Relaxed structures from a DFT study of interstitial H in amorphous In-Zn oxide (In:Zn = 5:1)

They can include metastable forms and reference structures, such as a clean host or a free molecule. Learned potentials proposed many of the starting structures, and made any amorphous part.

A periodic cell (HIn60O102Zn12, charge +1), relaxed in HSE06:
175
Lattice="13.2524 0 0 0 13.2524 0 0 0 13.2524" pbc="T T T"
O 12.282 5.511 0.013
In 10.854 7.032 0.005
In 6.832 9.721 0.009
O 4.361 2.355 0.12
O 4.751 9.915 0.246
O 9.13 0.176 0.347
In 7.499 6.484 0.304
Zn 4.301 11.763 0.328
O 6.449 4.703 0.466
In 10.075 11.511 0.578
O 11.479 2.913 0.724
O 6.095 12.761 0.799
O 1.797 4.141 0.897
Zn 9.755 4.409 1.072
O 6.941 8.148 1.349
O 1.501 9.294 1.332
O 8.292 10.688 1.298
O 3.114 12.957 1.339
O 11.641 10.273 1.462
In 10.216 1.445 1.617
In 4.794 1.066 1.715
In 12.947 12.016 1.725
In 1.648 2.251 1.791
In 12.68 4.598 1.843
In 2.393 5.932 1.832
In 13.015 8.248 1.901
O 11.013 7.634 2.011
O 8.85 2.985 2.11
O 8.403 5.734 2.112
O 11.018 12.794 2.091
In 7.002 4.098 2.385
O 3.528 7.65 2.399
O 0.56 0.591 2.509
In 7.123 11.93 2.536
O 0.453 6.315 2.619
Zn 10.332 9.495 2.703
O 5.983 2.352 2.943
O 10.866 4.791 2.861
O 3.237 1.847 3.069
Zn 7.309 8.56 3.093
O 0.398 3.315 3.17
In 2.304 9.353 3.311
O 0.844 11.324 3.285
In 2.42 12.818 3.323
In 9.878 6.573 3.488
O 5.496 12.966 3.508
O 3.086 5.04 3.648
O 10.896 1.674 3.739
O 8.347 13.137 3.652
O 3.439 11.007 3.775
O 9.13 8.5 3.924
O 5.808 4.822 3.971
O 0.131 8.868 3.976
O 6.729 10.355 3.957
In 9.789 3.458 4.112
In 12.967 1.45 4.24
In 4.331 3.282 4.198
In 4.378 6.897 4.164
In 10.291 12.806 4.221
O 10.768 10.652 4.292
Zn 1.267 4.547 4.393
O 6.397 7.497 4.481
In 6.742 1.094 4.606
In 12.829 10.834 4.858
In 5.123 11.336 4.919
O 8.864 5.376 4.979
O 1.718 0.574 5.117
O 8.269 2.42 5.142
O 2.817 8.227 5.084
O 11.216 7.133 5.212
O 12.198 12.93 5.25
In 0.06 7.438 5.443
Zn 6.989 9.04 5.55
In 6.845 5.63 5.603
O 0.179 2.856 5.725
O 5.104 1.888 5.831
In 10.361 9.06 5.779
O 1.075 5.74 5.877
O 10.621 3.735 6.127
O 3.231 3.77 6.109
O 4.774 6.244 6.2
O 1.212 10.537 6.204
O 6.42 12.67 6.167
O 9.635 13.068 6.374
O 5.283 9.473 6.474
O 3.799 11.761 6.545
In 1.942 2.23 6.557
O 8.529 9.729 6.619
In 3.129 9.565 6.742
In 1.838 12.459 6.673
In 9.392 2.022 6.804
In 9.927 5.717 6.777
O 11.686 10.526 6.82
In 2.842 6.002 6.883
In 8.108 11.768 6.87
O 7.573 6.927 7.17
O 6.614 4.257 7.29
In 12.25 3.339 7.361
O 0.118 8.15 7.446
In 11.521 12.709 7.351
In 4.856 0.198 7.465
In 4.8 3.363 7.482
O 10.451 7.588 7.67
In 5.521 7.7 7.69
O 2.705 0.779 7.821
H 7.328 2.719 7.759
O 11.101 1.653 7.975
O 3.338 7.78 7.978
O 0.241 12.604 8.049
O 7.835 1.949 8.106
In 0.118 10.189 8.113
O 0.769 2.712 8.409
O 12.58 5.078 8.404
In 8.639 8.331 8.444
O 9.433 4.67 8.53
O 3.046 4.846 8.636
O 2.174 10.115 8.727
O 5.162 1.844 8.803
In 12.297 7.081 8.826
O 7.76 11.811 8.849
In 7.379 5.227 9.031
O 6.725 8.925 9.058
O 5.636 6.357 9.32
In 1.132 4.577 9.403
O 4.719 12.412 9.355
O 10.954 12.535 9.4
In 1.17 0.952 9.482
In 6.163 10.872 9.749
In 2.511 8.318 9.888
Zn 7.447 1.972 10.004
O 8.604 6.707 10.006
O 0.981 6.796 10.019
O 9.509 9.546 9.972
In 10.627 1.413 10.052
O 12.683 10.101 10.1
Zn 4.077 5.628 10.203
O 4.55 9.773 10.325
In 9.242 11.667 10.306
In 3.029 11.209 10.432
In 4.409 0.886 10.605
O 7.278 3.833 10.632
In 10.015 5.186 10.572
Zn 5.57 8.002 10.601
O 1.338 12.473 10.604
O 8.815 0.601 10.719
O 2.618 1.864 10.682
O 11.425 6.892 10.717
O 12.552 1.07 10.863
O 10.928 3.33 10.905
In 12.546 12.109 10.946
O 3.807 7.33 11.202
Zn 8.551 8.206 11.196
In 11.241 9.188 11.242
O 0.791 4.229 11.409
O 4.134 4.244 11.426
O 6.242 1.383 11.502
O 7.349 11.239 11.634
O 2.143 9.581 11.651
O 10.745 11.329 11.87
O 3.657 12.59 11.928
In 0.463 6.415 12.04
O 6.858 7.961 12.042
In 12.59 2.812 12.178
In 5.843 3.455 12.199
In 2.608 3.23 12.339
In 7.443 13.24 12.462
O 9.758 8.638 12.633
Zn 1.851 13.211 12.593
O 9.378 5.579 12.741
O 12.702 8.306 12.767
Zn 0.677 9.935 12.848
O 0.282 11.868 12.99
O 1.11 1.754 13.056
In 3.307 8.473 13.097
O 2.087 6.819 13.242

A periodic cell (HIn60O102Zn12, charge +1), relaxed in r2SCAN:
175
Lattice="13.2524 0 0 0 13.2524 0 0 0 13.2524" pbc="T T T"
In 10.817 6.951 0.036
In 6.821 9.68 0.038
O 4.351 2.286 0.102
O 4.725 9.891 0.23
In 7.488 6.468 0.298
Zn 4.264 11.722 0.383
O 6.41 4.69 0.467
In 10.094 11.499 0.607
O 11.34 2.853 0.716
O 6.035 12.703 0.8
O 8.786 13.238 0.835
O 1.776 4.112 0.89
Zn 9.75 4.331 1.101
O 1.505 9.295 1.295
O 6.851 8.111 1.377
O 3.102 12.962 1.358
O 11.694 10.227 1.506
O 8.424 10.513 1.467
In 10.116 1.391 1.71
In 12.981 11.99 1.727
In 4.812 1.056 1.767
In 1.655 2.211 1.773
In 2.317 5.924 1.831
In 12.643 4.581 1.856
In 12.941 8.318 1.885
O 10.932 7.652 2.006
O 8.392 5.736 2.098
O 11.057 12.781 2.09
O 8.792 2.974 2.234
O 3.491 7.659 2.337
In 6.977 4.128 2.392
O 0.582 0.557 2.522
In 7.286 12.075 2.473
O 0.375 6.349 2.596
Zn 10.187 9.527 2.653
O 10.833 4.748 2.886
O 5.979 2.399 3.043
O 3.239 1.861 3.094
O 0.375 3.283 3.132
Zn 7.333 8.694 3.053
In 2.277 9.369 3.298
O 0.898 11.282 3.286
In 2.447 12.797 3.352
In 9.869 6.562 3.471
O 5.556 13.027 3.519
O 8.373 0.061 3.72
O 3.016 5.055 3.658
O 10.87 1.669 3.784
O 3.503 10.977 3.755
O 5.749 4.946 3.918
O 9.095 8.48 3.981
O 0.109 8.871 3.969
O 6.834 10.467 3.951
In 4.364 6.909 4.104
In 12.96 1.441 4.224
In 4.32 3.331 4.205
In 9.741 3.415 4.212
O 10.745 10.656 4.243
In 10.289 12.802 4.302
Zn 1.233 4.457 4.442
O 6.366 7.634 4.444
In 6.772 1.131 4.726
In 12.826 10.835 4.849
In 5.181 11.39 4.892
O 8.841 5.372 4.963
O 1.756 0.535 5.134
O 2.787 8.181 5.075
O 11.206 7.117 5.217
O 12.257 12.925 5.236
In 0.08 7.422 5.415
O 8.175 2.568 5.516
In 6.859 5.823 5.483
Zn 7.018 9.156 5.521
O 0.297 2.881 5.651
In 10.364 9.102 5.747
O 5.08 1.897 5.936
O 1.033 5.694 5.909
O 3.239 3.812 6.075
O 10.752 3.863 6.081
O 4.808 6.276 6.184
O 1.233 10.525 6.182
O 6.461 12.695 6.227
O 9.683 12.975 6.358
In 2.036 2.178 6.508
O 5.313 9.497 6.487
O 3.832 11.756 6.533
H 7.059 3.478 6.589
In 10.028 5.795 6.7
In 3.141 9.574 6.718
O 8.531 9.729 6.665
In 1.864 12.436 6.72
In 2.846 6.035 6.828
O 11.705 10.511 6.781
In 8.163 11.816 6.99
O 6.585 4.199 7.085
In 9.361 2.555 7.249
O 7.596 6.867 7.214
In 12.377 3.347 7.302
In 11.524 12.806 7.349
O 0.168 8.126 7.431
In 4.878 0.183 7.501
In 4.68 3.394 7.597
O 10.5 7.595 7.71
In 5.523 7.738 7.688
O 2.78 0.777 7.856
O 11.241 1.695 7.906
O 3.339 7.782 7.963
In 0.105 10.174 8.098
O 0.252 12.619 8.061
O 0.891 2.729 8.349
O 9.33 4.531 8.326
In 8.673 8.358 8.423
O 12.571 5.048 8.452
O 3.147 4.803 8.592
O 2.171 10.138 8.707
O 8.629 1.542 8.834
In 12.351 7.072 8.84
O 5.329 1.88 8.854
In 7.407 5.282 8.964
O 7.759 11.778 8.962
O 6.753 8.867 9.12
O 5.619 6.298 9.243
In 1.189 4.564 9.394
O 4.735 12.426 9.404
O 10.938 12.472 9.38
In 1.12 0.966 9.487
Zn 7.145 2.112 9.793
In 6.154 10.836 9.81
In 2.537 8.321 9.888
In 10.421 1.337 10.002
O 8.712 6.635 9.969
O 1.04 6.749 9.991
O 9.538 9.482 10.007
O 12.7 10.047 10.099
Zn 4.101 5.617 10.226
O 4.504 9.721 10.243
In 3.007 11.205 10.434
In 9.28 11.576 10.397
O 2.628 1.876 10.645
O 7.148 3.915 10.552
In 10.034 5.126 10.618
Zn 5.561 7.977 10.614
O 1.328 12.48 10.614
In 4.407 0.865 10.7
O 12.489 1.064 10.795
O 11.501 6.811 10.759
O 10.847 3.272 10.882
In 12.521 12.104 10.919
O 3.831 7.296 11.207
Zn 8.547 8.144 11.175
O 9.125 0.225 11.296
In 11.275 9.122 11.289
O 0.746 4.184 11.385
O 4.098 4.213 11.417
O 6.302 1.393 11.474
O 2.143 9.556 11.648
O 7.29 11.119 11.724
O 10.83 11.198 11.944
In 0.41 6.365 12.012
O 6.864 7.895 12.03
O 3.637 12.558 11.966
In 12.498 2.752 12.159
In 5.82 3.439 12.204
In 2.554 3.215 12.328
In 7.431 13.195 12.49
O 9.724 8.551 12.639
Zn 1.823 13.179 12.601
O 9.345 5.49 12.748
O 12.698 8.268 12.791
Zn 0.667 9.927 12.816
O 1.064 1.718 13.036
O 0.292 11.853 12.981
O 12.236 5.417 13.247
O 2.055 6.76 13.204
In 3.263 8.441 13.171

A periodic cell (HIn60O102Zn12, charge +1), relaxed in HSE06:
175
Lattice="13.2524 0 0 0 13.2524 0 0 0 13.2524" pbc="T T T"
O 12.255 5.431 0.004
In 10.849 6.971 0.037
In 6.815 9.681 0.033
O 4.369 2.288 0.108
O 4.723 9.882 0.231
In 7.493 6.47 0.314
Zn 4.282 11.733 0.377
O 6.451 4.674 0.459
In 10.088 11.53 0.599
O 11.343 2.86 0.709
O 8.816 0.031 0.798
O 6.051 12.72 0.806
O 1.839 4.109 0.887
Zn 9.744 4.346 1.123
O 1.498 9.286 1.319
O 6.893 8.128 1.371
O 8.406 10.563 1.438
O 3.12 12.974 1.365
O 11.682 10.243 1.485
In 10.125 1.411 1.71
In 12.964 11.998 1.725
In 4.81 1.066 1.771
In 1.654 2.233 1.78
In 2.336 5.923 1.824
In 12.629 4.599 1.865
In 12.96 8.309 1.913
O 10.964 7.641 2.011
O 8.386 5.737 2.111
O 11.056 12.8 2.08
O 8.802 2.984 2.259
O 3.496 7.646 2.346
In 6.978 4.126 2.395
O 0.579 0.575 2.52
In 7.282 12.081 2.477
O 0.395 6.338 2.571
Zn 10.208 9.532 2.634
O 10.832 4.766 2.903
O 5.981 2.402 3.04
O 3.241 1.88 3.088
O 0.371 3.303 3.122
Zn 7.312 8.695 3.069
In 2.295 9.378 3.3
O 0.872 11.293 3.28
In 2.416 12.807 3.33
In 9.859 6.575 3.47
O 5.58 13.044 3.515
O 8.378 0.044 3.722
O 3.039 5.057 3.653
O 3.487 11.016 3.731
O 10.874 1.678 3.782
O 5.768 4.931 3.931
O 9.103 8.498 3.942
O 0.13 8.861 3.992
O 6.795 10.472 3.958
In 4.351 6.922 4.119
In 12.955 1.448 4.217
In 4.329 3.334 4.2
In 9.752 3.423 4.224
O 10.765 10.666 4.228
In 10.295 12.805 4.298
Zn 1.246 4.488 4.423
O 6.352 7.635 4.457
In 6.788 1.139 4.722
In 12.835 10.838 4.856
In 5.158 11.432 4.862
O 8.835 5.392 4.968
O 1.754 0.531 5.127
O 2.858 8.258 5.054
O 11.181 7.166 5.229
O 12.252 12.934 5.229
O 8.203 2.557 5.518
In 6.849 5.832 5.488
In 0.036 7.447 5.466
Zn 6.966 9.172 5.539
O 0.291 2.881 5.646
In 10.341 9.138 5.712
O 5.104 1.894 5.922
O 1.074 5.753 5.873
O 3.238 3.779 6.078
O 10.754 3.886 6.089
O 4.792 6.277 6.182
O 1.237 10.524 6.199
O 6.457 12.691 6.225
O 9.695 12.895 6.348
In 2.016 2.169 6.501
O 3.832 11.753 6.515
H 7.039 3.485 6.597
O 5.313 9.486 6.562
In 10 5.8 6.702
In 3.154 9.572 6.734
O 8.528 9.714 6.658
In 1.865 12.433 6.701
O 11.72 10.491 6.761
In 2.856 6.006 6.854
In 8.147 11.801 6.985
O 6.564 4.198 7.087
O 7.574 6.866 7.223
In 9.35 2.594 7.264
In 12.374 3.332 7.296
In 11.524 12.809 7.345
In 4.875 0.165 7.495
O 0.138 8.12 7.469
In 4.682 3.354 7.575
O 10.486 7.543 7.746
In 5.517 7.72 7.711
O 2.78 0.771 7.829
O 11.222 1.699 7.889
O 3.325 7.764 7.966
O 0.254 12.627 8.036
In 0.102 10.168 8.1
O 0.883 2.705 8.35
O 9.294 4.534 8.301
O 12.619 5.035 8.418
In 8.673 8.347 8.422
O 3.133 4.775 8.593
O 2.164 10.114 8.717
O 8.636 1.566 8.837
O 5.317 1.856 8.837
In 12.337 7.035 8.854
In 7.401 5.275 8.982
O 7.76 11.739 8.95
O 6.766 8.848 9.143
O 5.618 6.289 9.251
In 1.185 4.539 9.403
O 4.737 12.411 9.394
O 10.941 12.483 9.372
In 1.13 0.95 9.48
Zn 7.132 2.099 9.795
In 6.155 10.82 9.812
In 2.528 8.303 9.887
In 10.413 1.336 9.998
O 8.709 6.603 9.99
O 1.036 6.732 10.011
O 9.54 9.477 10.001
O 12.677 10.07 10.091
Zn 4.1 5.602 10.23
O 4.505 9.722 10.245
In 2.997 11.184 10.437
In 9.285 11.572 10.374
O 7.119 3.902 10.551
Zn 5.564 7.969 10.628
O 1.316 12.467 10.599
In 4.411 0.833 10.69
O 2.633 1.832 10.66
In 10.032 5.133 10.673
O 12.479 1.063 10.797
O 11.498 6.794 10.761
O 10.841 3.277 10.882
In 12.512 12.11 10.918
O 3.825 7.296 11.198
Zn 8.552 8.135 11.173
O 9.102 0.209 11.259
In 11.275 9.136 11.287
O 0.749 4.166 11.387
O 4.094 4.199 11.423
O 6.287 1.373 11.475
O 2.137 9.545 11.646
O 7.27 11.119 11.724
O 10.82 11.213 11.94
In 0.429 6.361 12.025
O 6.874 7.889 12.045
O 3.626 12.538 11.954
In 12.498 2.745 12.154
In 5.812 3.433 12.207
In 2.566 3.193 12.33
In 7.436 13.19 12.485
O 9.748 8.542 12.621
Zn 1.817 13.185 12.589
O 9.364 5.517 12.777
O 12.7 8.267 12.78
Zn 0.668 9.924 12.834
O 1.066 1.729 13.047
O 0.291 11.855 12.99
O 2.065 6.773 13.208
In 3.265 8.444 13.151

A periodic cell (HIn60O102Zn12, charge +1), relaxed in r2SCAN:
175
Lattice="13.2524 0 0 0 13.2524 0 0 0 13.2524" pbc="T T T"
In 6.818 9.695 0.034
O 4.347 2.283 0.112
O 4.716 9.9 0.189
Zn 4.269 11.732 0.341
In 7.437 6.497 0.36
O 6.395 4.695 0.507
In 10.083 11.496 0.604
O 11.312 2.854 0.655
O 6.04 12.708 0.78
O 8.808 13.247 0.777
O 1.82 4.112 0.894
Zn 9.742 4.341 1.144
O 1.533 9.292 1.302
O 6.77 8.136 1.4
O 8.398 10.512 1.433
O 3.108 12.939 1.351
O 11.685 10.224 1.493
In 10.116 1.384 1.681
In 12.975 11.98 1.723
In 4.813 1.032 1.769
In 1.654 2.211 1.766
In 12.654 4.597 1.843
In 2.324 5.929 1.839
In 12.939 8.304 1.872
O 10.928 7.613 1.973
O 8.364 5.746 2.131
O 11.056 12.776 2.072
O 8.799 2.967 2.215
In 6.99 4.112 2.432
O 3.505 7.641 2.373
O 0.602 0.542 2.501
In 7.253 12.029 2.475
O 0.385 6.341 2.615
Zn 10.2 9.498 2.627
O 10.841 4.753 2.87
O 5.975 2.376 3.029
O 3.234 1.841 3.084
O 0.365 3.284 3.115
Zn 7.31 8.648 3.079
In 2.276 9.332 3.308
O 0.896 11.27 3.278
In 2.458 12.766 3.346
In 9.862 6.564 3.474
O 5.544 12.994 3.514
O 8.372 0.025 3.664
O 10.913 1.657 3.736
O 2.987 5.044 3.678
O 3.489 10.94 3.795
O 5.726 4.911 3.937
O 9.098 8.487 3.954
O 0.112 8.855 3.964
O 6.827 10.428 3.963
In 4.388 6.879 4.131
In 12.985 1.413 4.202
In 4.303 3.311 4.181
In 9.804 3.402 4.195
O 10.76 10.646 4.213
In 10.287 12.797 4.27
Zn 1.214 4.46 4.457
O 6.4 7.546 4.474
In 6.792 1.117 4.703
In 12.826 10.825 4.837
In 5.182 11.357 4.911
O 8.843 5.363 4.961
O 1.776 0.52 5.127
O 2.732 8.121 5.107
O 11.206 7.144 5.223
O 12.261 12.916 5.218
O 8.302 2.461 5.358
In 0.1 7.419 5.429
Zn 7.029 9.077 5.531
O 0.334 2.853 5.627
In 6.846 5.68 5.567
In 10.359 9.12 5.72
O 5.067 1.851 5.905
O 0.969 5.645 6
O 3.269 3.81 6.076
O 10.782 3.929 6.079
O 4.798 6.272 6.207
O 1.218 10.51 6.189
O 6.452 12.683 6.215
O 9.681 12.868 6.309
O 5.293 9.488 6.441
In 2.087 2.173 6.494
O 3.82 11.746 6.55
In 10.009 5.835 6.686
In 3.123 9.566 6.711
O 8.534 9.703 6.66
In 1.852 12.427 6.719
In 2.839 6.021 6.839
O 11.71 10.497 6.771
In 8.14 11.779 6.972
In 9.164 2.708 7.213
In 12.355 3.255 7.236
O 6.668 4.235 7.199
O 7.594 6.936 7.195
In 11.501 12.803 7.318
In 4.876 0.182 7.49
In 4.837 3.402 7.489
O 0.145 8.081 7.469
In 5.514 7.764 7.689
O 11.145 1.692 7.83
O 10.509 7.581 7.75
O 2.767 0.77 7.864
O 3.334 7.788 7.963
O 0.234 12.656 8.044
In 0.089 10.156 8.098
O 0.87 2.766 8.317
O 9.313 4.571 8.308
In 8.68 8.373 8.442
O 3.2 4.81 8.594
O 12.392 4.896 8.696
O 2.152 10.136 8.707
O 8.604 1.605 8.808
O 5.333 1.891 8.853
In 7.348 5.351 8.853
In 12.309 7.092 8.908
O 7.752 11.802 8.949
O 6.752 8.908 9.103
O 5.619 6.392 9.31
H 11.851 4.485 9.419
O 4.725 12.443 9.4
O 10.932 12.482 9.36
In 1.111 0.975 9.46
In 1.334 4.485 9.455
Zn 7.124 2.127 9.784
In 6.148 10.858 9.807
In 10.414 1.339 9.913
O 1.071 6.668 9.935
In 2.538 8.313 9.88
O 8.687 6.606 9.995
O 9.535 9.491 10.024
O 12.699 10.09 10.099
Zn 4.12 5.632 10.242
O 4.495 9.734 10.231
In 2.995 11.215 10.424
In 9.271 11.59 10.385
O 2.605 1.959 10.59
O 7.391 3.967 10.627
Zn 5.563 8.013 10.635
O 1.326 12.509 10.61
In 4.379 0.91 10.658
O 10.917 3.358 10.709
O 12.476 1.097 10.757
In 9.444 4.788 10.778
O 11.617 6.996 10.844
In 12.515 12.127 10.905
O 9.098 0.272 11.233
O 3.82 7.307 11.229
Zn 8.571 8.117 11.187
In 11.29 9.154 11.315
O 0.752 4.187 11.403
O 4.163 4.181 11.389
O 6.289 1.443 11.466
O 2.128 9.56 11.631
O 7.285 11.144 11.71
O 10.82 11.231 11.936
O 3.631 12.6 11.94
In 0.387 6.413 11.984
O 6.874 7.91 12.048
In 12.494 2.767 12.135
In 2.582 3.223 12.341
In 5.846 3.426 12.263
In 7.431 13.214 12.467
Zn 1.818 13.181 12.609
O 9.722 8.556 12.66
O 9.28 5.471 12.812
Zn 0.678 9.943 12.833
O 12.725 8.304 12.865
O 1.073 1.728 13.021
O 0.29 11.864 12.975
O 12.243 5.41 13.232
O 2.035 6.76 13.205
In 10.822 6.931 13.221
In 3.248 8.446 13.16

A periodic cell (HIn60O102Zn12, charge +1), relaxed in HSE06:
175
Lattice="13.2524 0 0 0 13.2524 0 0 0 13.2524" pbc="T T T"
In 6.814 9.691 0.021
O 4.359 2.281 0.121
O 4.716 9.89 0.194
Zn 4.288 11.74 0.338
In 7.439 6.493 0.37
O 6.44 4.67 0.496
In 10.075 11.529 0.601
O 8.858 0.054 0.723
O 11.329 2.864 0.651
O 6.058 12.73 0.788
O 1.889 4.107 0.889
Zn 9.732 4.36 1.167
O 1.536 9.284 1.329
O 6.814 8.145 1.387
O 8.362 10.573 1.385
O 3.131 12.947 1.363
O 11.666 10.25 1.47
In 10.136 1.409 1.679
In 12.959 11.993 1.723
In 4.812 1.039 1.773
In 1.657 2.231 1.77
In 12.637 4.611 1.849
In 2.349 5.922 1.828
In 12.97 8.28 1.887
O 10.967 7.598 1.982
O 8.359 5.746 2.143
O 11.056 12.798 2.072
O 8.812 2.976 2.239
In 6.993 4.107 2.435
O 3.515 7.62 2.375
O 0.603 0.561 2.502
In 7.237 12.023 2.485
O 0.412 6.319 2.599
Zn 10.247 9.493 2.616
O 10.839 4.767 2.888
O 5.98 2.376 3.024
O 3.238 1.861 3.077
O 0.364 3.303 3.102
Zn 7.296 8.648 3.086
In 2.299 9.344 3.308
O 0.871 11.284 3.273
In 2.43 12.778 3.329
In 9.855 6.574 3.475
O 5.566 13.001 3.514
O 10.922 1.67 3.736
O 3.01 5.044 3.678
O 8.378 13.25 3.663
O 3.474 10.981 3.778
O 5.749 4.895 3.949
O 9.111 8.504 3.913
O 0.129 8.843 3.984
O 6.789 10.426 3.965
In 4.376 6.899 4.145
In 12.988 1.423 4.199
In 4.311 3.317 4.17
In 9.814 3.408 4.207
O 10.784 10.656 4.205
In 10.296 12.804 4.265
Zn 1.216 4.506 4.424
O 6.39 7.551 4.481
In 6.81 1.115 4.689
In 12.837 10.829 4.843
In 5.162 11.383 4.893
O 8.842 5.382 4.969
O 1.775 0.531 5.121
O 2.809 8.208 5.077
O 11.18 7.186 5.242
O 12.26 12.926 5.213
O 8.329 2.441 5.362
In 0.053 7.444 5.476
Zn 6.987 9.093 5.546
O 0.33 2.864 5.627
In 6.84 5.698 5.567
In 10.339 9.157 5.687
O 5.104 1.827 5.882
O 1.013 5.702 5.963
O 3.301 3.776 6.098
O 10.791 3.944 6.082
O 4.784 6.283 6.2
O 1.219 10.518 6.208
O 6.449 12.667 6.215
O 9.696 12.806 6.301
In 2.068 2.183 6.498
O 5.295 9.492 6.5
O 3.81 11.746 6.536
In 9.992 5.831 6.693
In 3.132 9.571 6.724
O 8.536 9.696 6.651
In 1.847 12.438 6.7
O 11.726 10.48 6.756
In 2.857 5.988 6.87
In 8.132 11.772 6.966
In 9.165 2.714 7.215
In 12.346 3.237 7.234
O 6.655 4.263 7.193
O 7.573 6.944 7.205
In 11.504 12.801 7.313
In 4.889 3.331 7.438
In 4.872 0.153 7.485
O 0.11 8.076 7.502
In 5.503 7.753 7.705
O 2.767 0.775 7.839
O 11.132 1.689 7.818
O 10.487 7.532 7.789
O 3.322 7.781 7.959
O 0.237 12.678 8.023
In 0.087 10.15 8.102
O 0.853 2.759 8.327
O 9.284 4.563 8.28
In 8.675 8.373 8.438
O 3.132 4.818 8.619
O 12.374 4.887 8.697
O 2.143 10.112 8.719
O 8.608 1.617 8.802
O 5.337 1.859 8.832
In 7.348 5.351 8.853
In 12.277 7.087 8.933
O 7.753 11.75 8.933
O 6.756 8.887 9.121
O 5.614 6.375 9.308
H 11.824 4.479 9.406
O 4.727 12.426 9.391
O 10.931 12.487 9.351
In 1.121 0.965 9.454
In 1.285 4.494 9.465
Zn 7.124 2.104 9.793
In 6.146 10.839 9.809
In 10.403 1.329 9.907
In 2.532 8.297 9.877
O 8.69 6.559 10.014
O 1.047 6.671 9.961
O 9.533 9.482 10.022
O 12.671 10.114 10.09
Zn 4.107 5.614 10.236
O 4.493 9.732 10.233
In 2.982 11.192 10.43
In 9.272 11.579 10.365
O 2.616 1.902 10.613
O 7.378 3.95 10.629
Zn 5.566 7.993 10.642
O 1.313 12.496 10.594
In 4.388 0.873 10.65
O 10.881 3.34 10.725
O 12.467 1.094 10.757
In 9.399 4.749 10.823
O 11.633 7.038 10.867
In 12.507 12.131 10.902
O 9.06 0.252 11.184
O 3.812 7.304 11.217
Zn 8.585 8.089 11.185
In 11.289 9.174 11.326
O 0.744 4.166 11.408
O 4.162 4.169 11.395
O 6.274 1.427 11.47
O 2.121 9.547 11.632
O 7.259 11.145 11.705
O 10.81 11.248 11.933
O 3.621 12.575 11.931
In 0.393 6.434 12.002
In 12.493 2.754 12.128
O 6.885 7.898 12.055
In 2.59 3.204 12.335
In 5.83 3.412 12.27
In 7.438 13.204 12.465
Zn 1.812 13.19 12.592
O 9.736 8.549 12.651
O 9.292 5.486 12.83
O 12.731 8.315 12.888
Zn 0.685 9.947 12.858
O 1.077 1.738 13.032
O 0.291 11.87 12.986
In 3.252 8.448 13.139
O 12.26 5.436 13.247
O 2.041 6.776 13.211
In 10.841 6.946 13.221
